Relaxed point defects in CdAl4As4S (Cm)

Each is one defect in a periodic cell, named by the atoms that it adds and removes. Nearby atoms may have rearranged, and its site needn't be the most stable one. Unless it was free, the lattice is the bulk crystal's, which may come from another functional.

One interstitial As atom (Al20As21Cd5S5, charge +3), relaxed in r2SCAN:
51
Lattice="-4.8127 0 8.6299 -6.6709 10.0596 -0.0297 -6.6709 -10.0596 -0.0297" pbc="T T T"
Cd -6.695 2.023 -0.027
Cd -6.692 6.048 0.007
As -10.799 0.15 0.295
As -4.121 1.855 0.328
As -10.712 -4.045 0.385
As -4.055 -2.045 0.431
As -10.733 4.043 0.382
Al -10.379 -1.762 1.605
Al -3.704 3.774 1.632
Al -10.273 2.06 1.725
Al -10.215 6.023 1.681
Al -3.607 -0.059 1.756
As -7.922 -10.034 2.242
As -7.886 -5.996 2.188
As -7.863 -2.046 2.175
As -7.919 1.98 2.248
As -7.878 6.03 2.265
As -9.522 -4.009 2.726
Al -7.334 0.007 3.535
Al -14 1.988 3.514
Al -7.333 4.004 3.479
Al -7.339 8.061 3.471
Al -7.021 -4.022 3.575
As -11.55 -1.969 3.82
As -11.558 2.045 3.83
As -4.874 3.98 3.845
As -4.895 -0.034 3.858
As -11.348 6.031 3.873
Al -10.936 -4.028 5.085
Al -10.931 0.046 5.107
Al -4.263 1.966 5.133
Al -10.896 3.992 5.146
Al -4.227 -1.984 5.17
As -8.535 -8.039 5.644
As -8.478 -4.027 5.625
As -15.164 -2 5.635
As -8.532 -0.014 5.643
As -8.495 4.012 5.67
Al -14.426 -4.022 6.785
Al -14.473 0.017 6.797
Al -7.801 1.989 6.831
Al -14.482 4.002 6.841
Al -7.814 -1.996 6.879
S -12.147 -4.023 7.023
S -12.187 0.001 7.049
S -5.498 -2.025 7.098
S -5.511 2.02 7.075
S -12.167 4.04 7.07
Cd -11.394 -6.019 8.514
Cd -11.378 -2.011 8.494
Cd -4.845 0.007 8.627

One interstitial As atom (Al20As21Cd5S5, charge -1), loosely relaxed in r2SCAN:
51
Lattice="-4.8127 0 8.6299 -6.6709 10.0596 -0.0297 -6.6709 -10.0596 -0.0297" pbc="T T T"
Cd -6.614 -2.069 0.062
Cd -6.608 6.177 0.051
As -10.731 -3.969 0.419
As -4.063 -2.02 0.444
As -10.692 -0.026 0.493
As -4.186 2.035 0.462
As -10.707 4.097 0.495
Al -10.303 -6.015 1.687
Al -3.633 0.021 1.711
Al -10.196 2.036 1.717
Al -10.262 -2.01 1.797
Al -10.262 6.08 1.798
As -7.915 -5.98 2.12
As -1.253 -0.002 2.182
As -7.919 -2.04 2.3
As -7.865 2.038 2.258
As -7.913 6.117 2.289
Al -7.165 -8.014 3.164
Al -7.325 -4.055 3.507
Al -14.004 -1.942 3.484
Al -7.367 -0.005 3.484
Al -7.36 4.079 3.477
As -4.941 -0.023 3.817
As -11.43 2.034 3.82
As -4.935 4.086 3.827
As -4.903 -3.988 3.917
As -11.582 -2.001 3.885
Al -10.962 -4.021 5.126
Al -4.631 2.027 5.077
Al -4.295 -1.966 5.163
Al -10.995 -0.003 5.159
Al -10.987 4.072 5.161
As -14.031 2.058 5.468
As -15.223 -1.92 5.637
As -8.59 -0.012 5.642
As -8.575 4.088 5.641
As -8.543 -4.066 5.655
As -9.546 -8.028 6.56
Al -14.536 -3.964 6.848
Al -7.873 -2.023 6.87
Al -14.525 0.106 6.867
Al -8.072 2.035 6.888
Al -14.504 3.987 6.88
S -12.212 -4.023 7.06
S -5.558 -1.947 7.088
S -5.841 2.017 7.089
S -12.134 -0.115 7.173
S -12.123 4.197 7.184
Cd -11.382 -6.079 8.49
Cd -18.053 0.075 8.508
Cd -11.533 2.041 8.564

One interstitial As atom (Al20As21Cd5S5, charge -3), loosely relaxed in r2SCAN:
51
Lattice="-4.8127 0 8.6299 -6.6709 10.0596 -0.0297 -6.6709 -10.0596 -0.0297" pbc="T T T"
Cd -6.506 2.131 -0.017
Cd -6.505 5.928 -0.015
Cd -13.194 -0.229 0.13
Cd -6.52 -1.707 0.173
Cd -6.451 -5.998 0.271
As -10.595 -4.041 0.267
As -3.925 2.024 0.296
As -3.971 -1.977 0.416
As -10.641 -0.039 0.389
As -10.573 4.027 0.476
Al -10.208 -6.039 1.585
Al -10.239 -2.064 1.685
Al -3.564 0.042 1.704
Al -10.219 1.969 1.723
Al -10.22 6.078 1.726
As -7.857 1.977 2.216
As -7.856 6.064 2.218
As -7.904 -2.007 2.317
As -14.573 -0.002 2.285
As -7.905 -6.031 2.372
Al -7.305 4.018 3.442
Al -13.952 -2.016 3.503
Al -7.28 -0.006 3.537
Al -7.346 -8.058 3.56
Al -7.346 -4.014 3.565
As -4.845 4.018 3.644
As -4.901 -3.988 3.826
As -11.509 -2.099 3.792
As -4.829 0.066 3.807
As -11.574 1.964 3.79
Al -10.993 4.012 5.006
Al -4.27 -1.966 5.113
Al -10.946 -0.066 5.075
Al -11.131 -4.193 5.288
Al -4.457 2.159 5.296
As -8.637 4.014 5.528
As -8.555 0.051 5.645
As -8.623 -8.041 5.68
As -8.623 -4.037 5.68
As -8.543 7.976 5.652
As -12.345 -6.048 6.649
Al -14.167 -4.184 6.775
Al -7.821 -2.001 6.816
Al -14.492 -0.024 6.787
S -5.611 0.876 6.817
Al -7.522 2.144 6.793
Al -7.853 -6.039 6.867
S -12.249 -2.929 6.857
S -12.193 0.273 7.013
S -12.205 4.023 6.988
S -5.52 -2.283 7.056

One interstitial As atom (Al20As21Cd5S5, charge +2, atomic moments summing to 0.6 μB), relaxed in r2SCAN:
51
Lattice="-4.8127 0 8.6299 -6.6709 10.0596 -0.0297 -6.6709 -10.0596 -0.0297" pbc="T T T"
Cd -6.588 -6.056 0.015
Cd -13.244 -0.017 0.001
Cd -6.574 -2.077 0.089
Cd -6.57 6.029 0.077
As -10.665 -0.02 0.412
As -10.682 4.013 0.393
As -10.674 -4.055 0.47
As -4.028 -2.032 0.462
As -3.943 1.943 0.644
As -6.064 3.07 1.098
Al -10.237 -2.03 1.736
Al -10.214 2.011 1.668
Al -10.232 6.02 1.713
Al -10.169 -5.983 1.89
Al -3.56 -0.137 1.902
As -7.802 -6.06 2.303
As -7.892 -2.017 2.294
As -14.524 -0.029 2.254
As -7.893 5.989 2.312
As -7.803 1.985 2.44
Al -7.293 -4.021 3.522
Al -13.922 1.971 3.485
Al -7.303 8.013 3.519
Al -7.219 -0.104 3.599
Al -7.278 4.078 3.687
As -4.859 -3.992 3.825
As -11.54 -2.063 3.811
As -11.453 1.984 3.83
As -11.498 -6.034 4.002
As -4.82 -0.044 3.994
Al -10.872 -0.081 5.015
Al -10.907 4.065 5
Al -10.931 -3.983 5.187
Al -4.252 1.982 5.239
Al -10.926 7.978 5.185
As -8.536 -3.958 5.647
As -15.159 1.985 5.632
As -8.503 -0.012 5.705
As -8.531 7.959 5.662
As -8.561 4.025 5.771
Al -7.93 -5.989 6.812
Al -14.576 -0.088 6.808
S -12.296 4.268 6.831
Al -14.464 -4.035 6.927
Al -7.781 -2.018 6.93
S -12.236 -0.289 6.903
Al -7.85 2.005 6.924
S -12.163 -4.039 7.136
S -5.481 -2.039 7.165
S -5.541 1.987 7.175
Cd -11.969 1.949 7.72

One interstitial As atom (Al20As21Cd5S5, charge -2, atomic moments summing to 0.6 μB), relaxed in r2SCAN:
51
Lattice="-4.8127 0 8.6299 -6.6709 10.0596 -0.0297 -6.6709 -10.0596 -0.0297" pbc="T T T"
Cd -13.205 -0.254 0.102
Cd -6.527 -1.689 0.156
Cd -6.425 -5.992 0.315
As -10.638 -4.028 0.279
As -3.975 2.013 0.314
As -3.98 -1.979 0.427
As -10.656 -0.037 0.395
As -10.556 4.026 0.479
Al -10.217 -6.037 1.569
Al -10.232 -2.057 1.69
Al -3.558 0.035 1.71
Al -10.218 1.969 1.726
Al -10.214 6.076 1.729
As -7.858 1.972 2.217
As -7.851 6.067 2.215
As -7.898 -2.005 2.31
As -14.567 -0.004 2.271
As -7.922 -6.031 2.375
Al -7.307 4.017 3.428
Al -7.338 -8.062 3.544
Al -13.947 -2.016 3.487
Al -7.275 -0.005 3.525
Al -7.336 -4.012 3.55
As -4.847 4.022 3.646
As -4.896 -3.989 3.828
As -11.507 -2.083 3.802
As -4.826 0.047 3.818
As -11.573 1.965 3.793
Al -11.002 4.012 5.003
Al -4.248 -1.981 5.103
Al -10.933 -0.052 5.065
Al -11.051 -4.158 5.196
Al -4.378 2.129 5.198
As -8.642 4.015 5.514
As -8.543 0.038 5.636
As -8.521 7.982 5.643
As -8.59 -8.051 5.674
As -8.587 -4.031 5.676
As -12.341 -6.043 6.705
Al -14.282 -4.156 6.769
Al -7.835 -1.997 6.834
Al -14.505 -0.031 6.802
Al -7.666 2.109 6.787
Al -7.852 -6.041 6.87
S -5.561 1.193 6.933
S -12.173 -3.239 6.993
S -5.518 -2.173 7.045
S -12.193 0.168 7.006
S -12.203 4.023 6.99
Cd -11.364 2.096 8.592
Cd -11.356 5.965 8.588

One interstitial Cd atom (Al20As20Cd6S5, charge +2), relaxed in r2SCAN:
51
Lattice="-4.8127 0 8.6299 -6.6709 10.0596 -0.0297 -6.6709 -10.0596 -0.0297" pbc="T T T"
Cd -6.498 -6.303 -0.006
Cd -6.492 -1.688 0.046
Cd -6.588 2.061 -0.027
As -10.799 -4.024 0.388
As -10.713 0.014 0.386
As -4.037 1.996 0.414
As -10.671 4.009 0.422
As -3.995 -2.003 0.455
Cd -8.154 -4.012 0.753
Al -10.34 -1.956 1.742
Al -10.224 1.993 1.723
Al -10.252 6.031 1.725
Al -3.546 0.015 1.752
Al -3.653 3.966 1.77
As -14.532 -0.014 2.194
As -7.866 2.023 2.222
As -7.915 -6.084 2.345
As -7.887 6.033 2.261
As -7.932 -1.966 2.358
Al -7.228 0.107 3.529
Al -13.9 1.902 3.498
Al -7.299 4.018 3.482
Al -7.304 8.046 3.484
Al -7.265 -4.033 3.635
As -11.494 2.001 3.836
As -4.839 -4.027 3.876
As -11.551 -2.008 3.867
As -4.822 0.002 3.863
As -4.872 4.013 3.889
Al -10.88 -4.029 5.059
Al -4.252 -2.008 5.127
Al -10.897 -0.001 5.101
Al -4.224 2.004 5.126
Al -10.923 4.011 5.097
As -8.492 -0.005 5.637
As -15.162 2.01 5.608
As -8.524 3.991 5.622
As -8.524 8.072 5.625
As -8.516 -4.029 5.719
Al -14.489 -0.003 6.84
Al -7.887 6.03 6.763
Al -7.809 -1.994 6.882
Al -7.818 2.008 6.867
Al -14.478 3.996 6.855
S -12.215 -4.041 6.963
S -12.173 0.057 7.038
S -12.165 4.023 7.047
S -5.496 -2.008 7.076
S -5.501 1.956 7.063
Cd -18.076 -0.028 8.57
Cd -11.583 6.043 8.58

One interstitial Cd atom (Al20As20Cd6S5, charge +1, atomic moments summing to 0.5 μB), loosely relaxed in r2SCAN:
51
Lattice="-4.8127 0 8.6299 -6.6709 10.0596 -0.0297 -6.6709 -10.0596 -0.0297" pbc="T T T"
Cd -13.275 -0.02 -0.051
Cd -6.517 -6.259 0.018
Cd -6.596 2.033 -0.019
Cd -6.726 6.037 -0.03
Cd -6.518 -1.749 0.085
As -10.767 -4.023 0.37
As -10.719 0.013 0.386
As -4.044 1.993 0.424
As -10.673 4.011 0.419
As -4 -2.003 0.452
Cd -8.085 -3.984 0.73
Al -10.289 -1.954 1.731
Al -10.232 1.996 1.725
Al -3.626 3.965 1.748
Al -10.259 6.034 1.722
Al -3.563 0.009 1.759
As -14.546 -0.019 2.205
As -7.875 2.03 2.233
As -7.895 6.035 2.264
As -7.913 -6.125 2.356
As -7.912 -1.888 2.417
Al -13.934 1.901 3.523
Al -7.297 4.022 3.479
Al -7.295 8.043 3.485
Al -7.267 -4.02 3.584
Al -7.261 0.14 3.599
As -11.534 -1.991 3.829
As -11.512 1.996 3.841
As -4.864 3.993 3.84
As -4.841 -4.025 3.877
As -4.837 0.012 3.88
Al -10.885 -4.039 4.976
Al -4.259 -2.007 5.134
Al -10.9 -0.004 5.107
Al -4.225 2.013 5.13
Al -10.933 4.009 5.099
As -15.169 2.001 5.644
As -8.531 3.987 5.617
As -8.524 8.069 5.624
As -8.516 -4.028 5.679
As -8.511 0.021 5.696
Al -7.851 6.021 6.749
S -12.206 -4.098 6.823
Al -7.82 -2.004 6.879
Al -14.484 -0.014 6.851
Al -7.817 2.022 6.888
Al -14.483 4.011 6.851
S -12.169 0.027 7.048
S -5.506 -2.015 7.084
S -5.499 1.973 7.071
S -12.169 4.018 7.057

One interstitial Al atom (Al21As20Cd5S5, charge +3), relaxed in r2SCAN:
51
Lattice="-4.8127 0 8.6299 -6.6709 10.0596 -0.0297 -6.6709 -10.0596 -0.0297" pbc="T T T"
Cd -13.262 -0.034 -0.056
Cd -6.588 2.059 -0.023
As -10.748 -4.023 0.423
As -3.976 -2.006 0.447
As -10.712 0.011 0.388
As -4.037 1.999 0.417
As -10.648 4.012 0.415
Al -8.33 -4.027 0.804
Al -3.551 0.013 1.746
Al -10.224 1.994 1.719
Al -10.238 6.031 1.719
Al -10.351 -1.94 1.772
Al -3.675 3.949 1.802
As -7.906 -5.994 2.235
As -7.908 -2.064 2.226
As -14.537 0 2.19
As -7.867 2.011 2.219
As -7.868 6.034 2.269
Al -13.969 -2.001 3.455
Al -7.235 0.082 3.503
Al -13.905 1.923 3.478
Al -7.296 4.007 3.485
Al -7.245 -4.029 3.621
As -4.832 -0.014 3.848
As -11.502 2.02 3.824
As -11.497 6.033 3.841
As -11.549 -2.015 3.914
As -4.876 4.025 3.942
Al -10.88 -4.027 5.132
Al -4.245 -2.01 5.121
Al -10.905 0.023 5.104
Al -4.233 1.982 5.129
Al -10.913 4.016 5.094
As -8.492 -8.039 5.616
As -8.492 -0.014 5.614
As -8.513 3.993 5.627
As -8.517 8.078 5.627
As -8.502 -4.026 5.713
Al -14.484 0.007 6.835
Al -14.462 3.994 6.845
Al -7.918 6.037 6.769
Al -7.793 -1.988 6.875
Al -7.813 2 6.863
S -12.173 0.068 7.04
S -12.149 4.022 7.045
S -5.481 -2.007 7.071
S -5.5 1.949 7.068
S -12.267 -4.018 7.202
Cd -11.271 -6.299 8.581
Cd -11.269 -1.734 8.585
Cd -11.63 6.043 8.571

S in place of one Al atom (Al19As20Cd5S6, charge +3), relaxed in r2SCAN:
50
Lattice="-4.8127 0 8.6299 -6.6709 10.0596 -0.0297 -6.6709 -10.0596 -0.0297" pbc="T T T"
Cd -6.643 -6.004 -0.018
Cd -6.69 -1.976 -0.025
Cd -6.639 6.032 -0.028
As -10.763 -4.06 0.391
As -4.051 -2.016 0.424
As -10.744 -0.001 0.415
As -4.059 2.036 0.405
As -10.762 4.061 0.39
Al -10.29 -2.034 1.714
S -3.574 0.003 1.748
Al -10.288 2.035 1.714
Al -10.241 -5.993 1.797
Al -10.234 5.99 1.805
As -7.922 -2.038 2.23
As -7.918 2.034 2.226
As -7.907 10.053 2.189
As -7.894 -6.007 2.262
As -7.886 6.007 2.257
Al -7.361 -0.003 3.38
Al -7.339 -7.987 3.514
Al -7.315 -4.001 3.517
Al -7.312 3.994 3.513
Al -7.339 7.974 3.526
As -11.567 -1.993 3.824
As -11.571 1.987 3.82
As -4.885 -4.059 3.89
As -4.856 -0.011 3.87
As -4.882 4.051 3.892
Al -10.859 -7.968 5.096
Al -10.959 -3.992 5.127
Al -10.944 -0.001 5.087
Al -10.965 3.984 5.126
Al -10.849 7.948 5.095
As -15.162 -2.019 5.647
As -8.496 0.007 5.591
As -15.164 2.021 5.64
As -8.54 -3.99 5.692
As -8.548 4.005 5.682
Al -7.753 -1.954 6.802
Al -7.754 1.969 6.801
Al -14.494 -4.046 6.865
Al -14.496 0.004 6.859
Al -14.495 4.049 6.859
S -5.472 -1.987 7.04
S -5.476 2 7.048
S -12.186 -4.009 7.08
S -12.17 0.005 7.053
S -12.19 4.021 7.077
Cd -18.074 0.011 8.485
Cd -11.5 1.998 8.599

S in place of one Al atom (Al19As20Cd5S6, charge +1), relaxed in r2SCAN:
50
Lattice="-4.8127 0 8.6299 -6.6709 10.0596 -0.0297 -6.6709 -10.0596 -0.0297" pbc="T T T"
Cd -6.625 -5.99 -0.003
Cd -6.632 -1.967 -0.001
Cd -6.632 1.985 0.005
Cd -6.617 5.979 0.01
As -4.021 -2.067 0.337
As -10.73 -4.045 0.395
As -10.733 0.003 0.398
As -4.024 2.062 0.36
As -10.741 4.052 0.396
S -3.545 -0.019 1.634
Al -10.271 -2.017 1.71
Al -10.276 2.024 1.706
Al -10.239 -6.016 1.765
Al -10.245 6.021 1.76
As -7.886 -10.055 2.152
As -7.907 -2.001 2.247
As -7.913 2.012 2.249
As -7.889 -6.011 2.255
As -7.896 6.019 2.262
Al -7.359 -8.015 3.497
Al -7.302 -4.005 3.486
Al -7.308 0.005 3.483
Al -7.306 4.006 3.496
Al -7.352 8.021 3.497
As -11.573 -1.988 3.822
As -11.576 1.99 3.818
As -4.87 -4.015 3.885
As -4.873 4.027 3.888
As -4.936 0.008 4.068
Al -10.959 -4.004 5.102
Al -10.952 0.001 5.103
Al -10.963 4.007 5.099
Al -4.257 -2.028 5.177
Al -4.259 2.037 5.179
As -8.534 -4.023 5.631
As -8.529 0 5.622
As -8.54 4.02 5.641
As -8.522 -8.042 5.66
As -8.519 8.048 5.657
Al -14.495 -4.033 6.844
Al -7.772 -2.009 6.787
Al -14.5 0.002 6.846
Al -7.782 2.002 6.801
Al -14.498 4.035 6.846
S -12.181 -3.998 7.069
S -5.498 -2.072 7.127
S -12.185 0.006 7.062
S -5.503 2.061 7.124
S -12.184 3.999 7.063
Cd -18.074 -0.004 8.47

S in place of one Al atom (Al19As20Cd5S6, charge +2, atomic moments summing to 0.5 μB), loosely relaxed in r2SCAN:
50
Lattice="-4.8127 0 8.6299 -6.6709 10.0596 -0.0297 -6.6709 -10.0596 -0.0297" pbc="T T T"
Cd -6.63 -5.986 -0.008
Cd -6.659 -1.961 -0.007
Cd -6.66 1.982 -0.008
Cd -6.626 5.996 -0.005
As -10.743 -4.067 0.392
As -4.021 -2.017 0.373
As -10.726 0.002 0.404
As -4.029 2.024 0.373
As -10.747 4.07 0.391
S -3.534 -0.007 1.635
Al -10.279 -2.032 1.706
Al -10.281 2.035 1.705
Al -10.237 -6.019 1.786
Al -10.237 6.017 1.787
As -7.915 -2.019 2.241
As -1.221 -0.004 2.172
As -7.916 2.023 2.241
As -7.889 -6.009 2.257
As -7.89 6.012 2.259
Al -7.349 0.001 3.445
Al -7.357 -8.005 3.5
Al -7.31 -4.004 3.503
Al -7.31 4.001 3.507
Al -7.351 7.999 3.506
As -11.574 -1.99 3.814
As -11.58 1.988 3.811
As -4.879 -4.035 3.889
As -4.879 4.038 3.893
As -4.949 0.001 4.051
Al -10.902 -7.992 5.137
Al -10.96 -3.995 5.112
Al -10.955 0 5.089
Al -10.965 3.993 5.108
Al -10.898 7.989 5.134
As -8.527 0.002 5.614
As -8.51 -8.04 5.663
As -8.538 -4.006 5.66
As -8.544 4.013 5.661
As -8.508 8.045 5.664
Al -7.758 -1.982 6.787
Al -14.497 0.003 6.849
Al -7.764 1.986 6.792
Al -14.493 4.041 6.85
Al -14.491 -4.038 6.851
S -12.18 -3.994 7.075
S -5.485 -2.041 7.101
S -12.178 0.005 7.053
S -5.489 2.042 7.103
S -12.182 4.001 7.071
Cd -18.054 0.003 8.467

Cd in place of one S atom (Al20As20Cd6S4, charge -2), loosely relaxed in r2SCAN:
50
Lattice="-4.8127 0 8.6299 -6.6709 10.0596 -0.0297 -6.6709 -10.0596 -0.0297" pbc="T T T"
Cd -6.495 -2.084 0.046
Cd -6.663 6.003 -0.01
Cd -6.731 10.015 0.033
Cd -6.601 -6.091 0.071
As -10.77 -4.015 0.443
As -10.867 -0.018 0.431
As -4.029 1.988 0.413
As -10.701 4.046 0.391
As -3.932 -2.037 0.493
Al -10.178 2.003 1.618
Al -3.631 4.002 1.736
Al -10.196 6.028 1.736
Al -10.314 -1.967 1.803
Al -3.548 0.003 1.759
As -7.758 1.962 1.921
As -7.947 -6.082 2.287
As -7.935 -2.056 2.267
As -14.571 -0.019 2.31
As -7.854 6.025 2.308
Al -7.248 0.022 3.333
Al -7.319 3.919 3.386
Al -7.396 -4.047 3.501
Al -13.946 1.986 3.514
Al -13.98 -2.014 3.578
As -11.473 2.087 3.715
As -4.953 -4.04 3.8
As -4.852 0.018 3.841
As -4.916 4.057 3.846
As -11.551 -1.845 4.08
Al -4.388 -2.06 5.078
Al -4.291 2.062 5.1
Al -10.959 4.049 5.064
Al -11.016 -3.994 5.167
Al -10.673 0.419 5.313
As -8.599 -8.012 5.635
As -8.288 0.045 5.555
As -8.534 3.977 5.594
As -8.724 7.949 5.633
As -8.585 -4.013 5.662
Cd -12.393 -0.658 6.835
Al -14.765 -0.039 6.799
Al -7.853 -6.021 6.854
Al -7.872 -1.995 6.869
Al -7.749 2.018 6.882
Al -7.891 5.999 6.88
S -12.213 4.049 7.01
S -12.268 -4.252 7.077
S -5.556 -2.047 7.079
S -5.451 1.992 7.11
Cd -11.238 1.611 7.942

Cd in place of one S atom (Al20As20Cd6S4, charge -4), loosely relaxed in r2SCAN:
50
Lattice="-4.8127 0 8.6299 -6.6709 10.0596 -0.0297 -6.6709 -10.0596 -0.0297" pbc="T T T"
Cd -6.596 -6.019 0.031
Cd -6.64 6.042 0.056
Cd -6.715 10.013 0.051
Cd -6.486 -1.723 0.169
As -10.71 -4.101 0.317
As -10.855 -0.002 0.437
As -4.183 1.97 0.419
As -10.687 4.047 0.406
As -3.915 -2.015 0.526
Al -10.225 -2.08 1.578
Al -10.182 2.004 1.685
Al -3.623 3.949 1.709
Al -3.535 0.048 1.775
Al -10.18 6.036 1.757
As -7.783 2.009 2.034
As -7.936 -6.059 2.271
As -7.912 -2.02 2.33
As -14.555 0.02 2.338
As -7.847 6.091 2.38
Al -7.276 0.07 3.42
Al -7.326 3.951 3.435
Al -7.383 -4.034 3.51
Al -13.93 2.02 3.531
As -11.414 -1.992 3.705
Al -13.891 -1.918 3.694
As -4.945 -4.06 3.819
As -11.473 2.075 3.762
As -4.893 4.035 3.842
As -4.858 0.017 3.863
Al -10.984 -3.973 5.087
Al -4.398 -2.069 5.1
Al -10.77 0.122 5.093
Al -4.287 2.053 5.134
Al -10.958 4.031 5.111
As -8.357 0.063 5.59
As -8.536 3.984 5.605
As -8.572 -8 5.661
As -8.573 -4.006 5.672
As -8.74 8.036 5.69
Cd -12.371 -0.965 6.583
Al -14.49 4.054 6.843
Al -7.856 6.016 6.783
Al -7.904 -1.968 6.88
Al -14.574 0.045 6.91
Al -7.824 2.02 6.936
S -12.243 -4.23 6.986
S -12.195 4.111 7.05
S -5.587 -2.025 7.091
S -5.494 1.998 7.132
Cd -11.662 1.314 7.971

Cd in place of one S atom (Al20As20Cd6S4, charge -1, atomic moments summing to 0.4 μB), loosely relaxed in r2SCAN:
50
Lattice="-4.8127 0 8.6299 -6.6709 10.0596 -0.0297 -6.6709 -10.0596 -0.0297" pbc="T T T"
Cd -0.085 -0.03 0.028
Cd -6.646 6.006 -0.017
Cd -6.582 -6.106 0.072
Cd -6.642 -2.242 0.151
As -10.762 -4.006 0.446
As -4.049 -2.015 0.426
As -4.012 2.007 0.396
As -10.687 4.044 0.383
As -10.903 -0.011 0.491
Al -10.168 2.02 1.634
Al -10.292 -6.048 1.703
Al -3.578 0 1.727
Al -10.215 6.056 1.697
Al -10.35 -1.973 1.832
As -7.751 1.977 1.921
As -7.938 -6.086 2.281
As -7.984 -2.042 2.341
As -14.594 -0.034 2.27
As -7.867 6.045 2.28
Al -7.239 0.053 3.341
Al -7.309 3.941 3.373
Al -7.383 -4.065 3.509
Al -13.955 1.967 3.488
Al -13.992 -2.011 3.556
As -11.483 2.102 3.717
As -4.941 -4.02 3.785
As -4.844 0.023 3.831
As -4.896 4.046 3.848
As -11.569 -1.854 4.098
Al -10.941 4.073 5.044
Al -4.389 -2.045 5.075
Al -4.239 2.043 5.099
Al -10.998 -4.012 5.158
Al -10.653 0.417 5.255
As -8.281 0.05 5.556
As -15.2 1.975 5.633
As -8.518 3.983 5.581
As -8.712 7.945 5.63
As -8.571 -4.045 5.663
Al -7.868 -2.009 6.843
Al -14.502 4.006 6.823
Cd -12.342 -0.599 6.884
Al -14.795 -0.127 6.902
Al -7.73 2.029 6.87
Al -7.889 5.997 6.883
S -12.185 4.056 6.994
S -12.254 -4.229 7.082
S -5.561 -2.048 7.076
S -5.43 2.007 7.091
Cd -11.231 1.713 7.976

Cd in place of one S atom (Al20As20Cd6S4, charge -3, atomic moments summing to 0.4 μB), loosely relaxed in r2SCAN:
50
Lattice="-4.8127 0 8.6299 -6.6709 10.0596 -0.0297 -6.6709 -10.0596 -0.0297" pbc="T T T"
Cd -6.623 -6.005 0.04
Cd -6.664 6.012 -0.013
Cd -6.722 10.028 0.035
Cd -6.478 -1.838 0.166
As -10.755 -4.059 0.372
As -10.86 -0.049 0.425
As -10.716 4.033 0.383
As -3.909 -2.041 0.509
As -4.015 1.989 0.453
Al -10.18 1.981 1.607
Al -10.291 -6.054 1.717
Al -10.201 6.006 1.742
Al -10.337 -2.053 1.761
Al -3.525 0.005 1.776
As -7.763 1.956 1.932
As -7.936 -6.065 2.285
As -7.961 -2.051 2.312
As -14.551 -0.022 2.322
As -7.858 6.017 2.305
Al -7.281 0.029 3.368
Al -7.326 3.907 3.384
Al -7.386 -4.043 3.513
Al -13.937 1.991 3.51
Al -13.945 -2.026 3.577
As -11.469 2.092 3.695
As -4.948 -4.059 3.817
As -4.866 0.008 3.843
As -4.916 4.037 3.854
As -11.513 -1.867 4
Al -11.019 -3.99 5.118
Al -4.396 -2.068 5.076
Al -4.287 2.047 5.108
Al -10.957 4.016 5.089
Al -10.72 0.467 5.35
As -8.587 -8.024 5.639
As -8.319 0.06 5.584
As -8.525 3.958 5.578
As -8.731 7.942 5.613
As -8.591 -4.019 5.659
Cd -12.394 -0.714 6.76
Al -14.75 -0.069 6.803
Al -7.88 5.976 6.824
Al -7.852 -6.02 6.855
Al -7.89 -1.991 6.864
Al -7.765 2.019 6.907
S -12.264 -4.154 7.047
S -12.224 4.066 7.026
S -5.57 -2.034 7.072
S -5.45 2.02 7.118
Cd -11.231 1.519 7.98

Cd in place of one As atom (Al20As19Cd6S5, charge +1), relaxed in r2SCAN:
50
Lattice="-4.8127 0 8.6299 -6.6709 10.0596 -0.0297 -6.6709 -10.0596 -0.0297" pbc="T T T"
Cd -6.663 -1.988 -0.026
Cd -6.711 5.933 -0.004
As -10.732 4.168 0.299
As -4.103 -1.986 0.396
As -3.988 1.964 0.416
As -4.148 5.829 0.43
Cd -12.797 -0.831 0.535
Cd -10.108 -0.049 0.524
Al -3.604 -3.938 1.746
Al -3.551 -0.031 1.717
Al -10.098 2.408 1.748
Al -10.238 -6.143 1.756
Al -10.624 -2.306 1.827
As -8.133 -1.89 2.132
As -7.868 -5.981 2.188
As -7.781 2.076 2.197
As -14.544 0.005 2.264
As -7.927 6.103 2.309
Al -7.249 -7.98 3.399
Al -7.366 -3.935 3.404
Al -7.298 0.017 3.444
Al -7.269 4.096 3.517
Al -14.047 -1.959 3.617
As -11.469 2.025 3.742
As -4.854 -0.023 3.825
As -11.515 -6.043 3.879
As -4.9 -3.961 3.853
As -11.618 -2.063 4.017
Al -10.803 0.021 5.024
Al -10.904 4.063 5.058
Al -10.942 -4.063 5.205
Al -4.282 -1.981 5.19
Al -4.295 1.979 5.151
As -8.506 -7.939 5.519
As -8.506 -3.95 5.598
As -8.432 0.038 5.612
As -8.49 4.036 5.651
As -15.229 -1.942 5.802
Al -14.303 0.215 6.644
Al -7.795 -5.969 6.783
Al -14.503 -4.028 6.898
Al -7.806 -1.973 6.874
Al -7.707 2.017 6.882
S -12.043 0.063 6.959
S -12.172 3.995 6.994
S -12.199 -4.062 7.136
S -5.417 1.862 7.135
S -5.497 -2.033 7.154
Cd -11.328 2.044 8.544
Cd -11.449 -6.157 8.552
